Relaxed point defects in Sn3O4F4 (P21/c)

Each is one defect in a periodic cell, named by the atoms that it adds and removes. Nearby atoms may have rearranged, and its site needn't be the most stable one. Unless it was free, the lattice is the bulk crystal's, which may come from another functional.

One interstitial H atom (F80HO80Sn60, charge +1), relaxed in r2SCAN+rVV10:
221
Lattice="9.4377 -9.6477 5.8057 -10.4541 -9.6477 5.6768 -8.9295 -4.8239 -11.547" pbc="T T T"
F -5.877 -8.676 -8.925
O -10.997 -8.195 -8.705
Sn -9.189 -7.247 -8.684
O -7.375 -6.3 -8.654
Sn -6.643 -9.724 -7.37
O -8.463 -8.731 -7.409
F -3.666 -8.188 -7.422
Sn -6.681 -4.918 -7.367
Sn -11.97 -12.126 -7.116
Sn -2.028 -12.13 -7.05
O -10.151 -11.139 -7.076
F -5.01 -10.625 -7.012
F -4.977 -5.684 -7.01
F -16.063 -13.05 -6.096
F -6.125 -13.039 -6.055
F -6.136 -8.196 -6.064
O -11.248 -13.514 -5.818
O -1.301 -13.523 -5.768
O -7.619 -10.6 -5.782
Sn -9.429 -9.648 -5.809
O -11.244 -8.7 -5.837
O -7.634 -5.776 -5.774
F -12.74 -11.093 -5.545
F -2.794 -11.081 -5.501
F -2.798 -6.277 -5.484
F -3.915 -13.493 -4.552
F -3.9 -3.839 -4.633
F -13.859 -13.479 -4.496
O -8.704 -12.984 -4.543
Sn -6.876 -11.985 -4.499
F -3.918 -8.667 -4.548
O -8.717 -8.162 -4.531
Sn -6.898 -7.169 -4.49
Sn -12.219 -14.411 -4.251
Sn -12.213 -9.569 -4.254
F -15.224 -15.901 -4.185
O -10.405 -15.388 -4.2
Sn -2.29 -14.405 -4.188
O -10.401 -10.576 -4.209
Sn -2.29 -9.574 -4.183
Sn -2.3 -4.763 -4.176
F -5.271 -15.899 -4.14
O -0.467 -15.401 -4.149
F -5.253 -11.074 -4.136
O -0.464 -10.569 -4.137
F -5.273 -6.244 -4.149
F -6.382 -18.311 -3.169
F -16.352 -13.481 -3.22
F -6.387 -13.494 -3.178
F -6.379 -8.669 -3.177
O -11.507 -17.822 -2.967
O -11.51 -12.998 -2.951
Sn -9.659 -12.063 -2.954
Sn -9.687 -16.888 -2.934
O -7.881 -15.933 -2.912
O -1.568 -13.018 -2.895
Sn 0.236 -12.068 -2.87
O -7.861 -11.106 -2.917
O -1.569 -8.179 -2.902
Sn -9.686 -7.236 -2.933
Sn 0.234 -7.221 -2.879
O -7.879 -6.282 -2.913
O -1.564 -3.365 -2.916
F -12.946 -10.61 -2.652
F -3.054 -15.457 -2.637
F -12.989 -15.381 -2.637
F -3.047 -10.629 -2.629
F -3.07 -5.804 -2.631
O -8.97 -18.371 -1.652
F -4.167 -17.877 -1.661
O -8.974 -13.556 -1.671
F -4.176 -13.051 -1.673
F -14.292 -12.597 -1.705
O -8.955 -8.718 -1.658
F -4.175 -8.224 -1.673
F -4.164 -3.398 -1.705
Sn -7.147 -19.361 -1.619
Sn -7.146 -14.55 -1.627
O 0.953 -13.558 -1.6
Sn -7.136 -9.719 -1.62
O 0.924 -8.712 -1.592
Sn -12.48 -16.954 -1.375
Sn -12.36 -12.094 -1.352
O -10.661 -20.782 -1.33
Sn -2.541 -16.958 -1.319
O -10.659 -15.964 -1.335
O -0.72 -15.969 -1.278
F -5.523 -15.464 -1.26
Sn -2.552 -12.139 -1.31
O -10.584 -11.127 -1.331
O -0.725 -11.145 -1.267
F -5.513 -10.634 -1.261
Sn -2.549 -7.315 -1.309
O -0.735 -6.307 -1.282
F -5.523 -5.805 -1.265
Sn -2.54 -2.49 -1.319
O -0.722 -1.493 -1.285
F -5.532 -20.28 -1.222
F -6.638 -17.869 -0.285
F -6.647 -13.044 -0.306
F 3.274 -13.007 -0.275
F -6.636 -8.21 -0.297
Sn -9.947 -19.296 -0.06
O -11.754 -18.342 -0.088
Sn -9.941 -14.477 -0.072
O -11.793 -13.554 -0.129
O -8.129 -20.242 -0.03
O -8.134 -15.428 -0.041
Sn -0.016 -14.48 0
O -1.822 -13.527 -0.024
O -8.115 -10.59 -0.031
O 1.81 -10.601 0.012
Sn -0.024 -9.658 0.012
Sn -9.911 -9.623 -0.046
O -1.824 -8.7 -0.017
O 1.805 -5.797 0.016
Sn -0.003 -4.831 -0.002
O -1.812 -3.876 -0.031
Sn -0.004 -0.008 -0.004
F -3.305 -15.923 0.247
F -13.231 -11.076 0.151
F -3.306 -11.086 0.246
F -3.31 -6.262 0.24
O -9.237 -22.634 1.212
Sn -7.427 -21.648 1.229
F -4.442 -18.365 1.23
O -9.222 -17.819 1.227
F -4.431 -13.503 1.202
O -9.239 -12.982 1.194
Sn -7.405 -11.991 1.247
F -4.431 -8.665 1.211
O -9.214 -8.147 1.225
F -4.421 -3.841 1.193
Sn -7.413 -16.811 1.252
O 0.703 -12.984 1.271
Sn 2.512 -11.998 1.322
O 0.717 -8.173 1.271
Sn -7.392 -7.154 1.256
Sn 2.533 -7.179 1.306
O 0.719 -3.343 1.267
O -10.926 -15.383 1.521
O -10.912 -10.581 1.52
F -5.779 -15.922 1.62
O -0.978 -15.399 1.599
Sn -2.801 -14.408 1.561
F -5.779 -11.084 1.618
F 4.167 -11.1 1.589
O -0.984 -10.577 1.606
Sn -2.807 -9.579 1.568
F -5.769 -6.243 1.624
O -0.976 -5.753 1.594
Sn -2.797 -4.756 1.554
F -5.81 -20.768 1.734
F -6.882 -18.329 2.605
F -6.906 -13.504 2.562
F 3.051 -13.496 2.623
F -6.892 -8.663 2.579
F 3.053 -8.689 2.614
O -8.39 -20.769 2.841
O -2.058 -17.838 2.845
O -8.397 -15.943 2.834
O -2.071 -13.02 2.849
Sn -10.2 -12.069 2.804
O -8.393 -11.114 2.828
Sn -0.265 -12.066 2.878
O 1.546 -11.106 2.891
O -2.064 -8.193 2.852
Sn -0.255 -7.238 2.87
O 1.558 -6.293 2.891
F -3.563 -15.465 3.113
F -3.566 -10.631 3.121
F -3.558 -5.803 3.115
F 6.389 -10.638 3.153
Sn -7.748 -19.347 4.096
F -4.661 -17.899 4.087
Sn -7.663 -14.554 4.119
O -9.484 -13.559 4.075
O 0.465 -13.55 4.145
F -4.682 -13.052 4.073
Sn -7.663 -9.728 4.116
O -9.476 -8.721 4.088
O 0.465 -8.728 4.141
F -4.671 -8.222 4.103
F 5.281 -8.222 4.117
H -5.51 -21.335 4.221
Sn 2.285 -14.547 4.185
Sn 2.284 -9.72 4.182
Sn -3.04 -16.962 4.43
Sn -3.055 -12.142 4.431
F -6.036 -20.319 4.467
O -1.223 -15.964 4.47
F -6.043 -15.477 4.476
O -1.236 -11.14 4.473
F -6.036 -10.632 4.489
F 3.913 -10.638 4.513
F -7.139 -17.919 5.423
F -7.15 -13.049 5.433
F 2.797 -13.037 5.497
O -2.301 -18.351 5.713
Sn -0.506 -14.474 5.744
O -2.317 -13.522 5.719
O -8.646 -10.602 5.704
Sn -0.507 -9.65 5.736
O 1.306 -15.423 5.772
O 1.301 -10.602 5.762
F -3.806 -15.916 5.983
F -3.82 -11.083 5.99
F 6.13 -11.083 6.033
F -4.922 -18.351 6.909
F -4.93 -13.497 6.941
O 0.212 -12.983 7.016
Sn -7.915 -11.997 6.983
Sn 2.032 -11.988 7.051
Sn -3.276 -19.211 7.309
F -6.284 -15.93 7.331
O -1.477 -15.392 7.345
Sn -3.299 -14.402 7.299
O -2.56 -17.829 8.592
Sn -0.752 -16.872 8.623
O 1.058 -15.924 8.646
F -4.063 -15.45 8.853
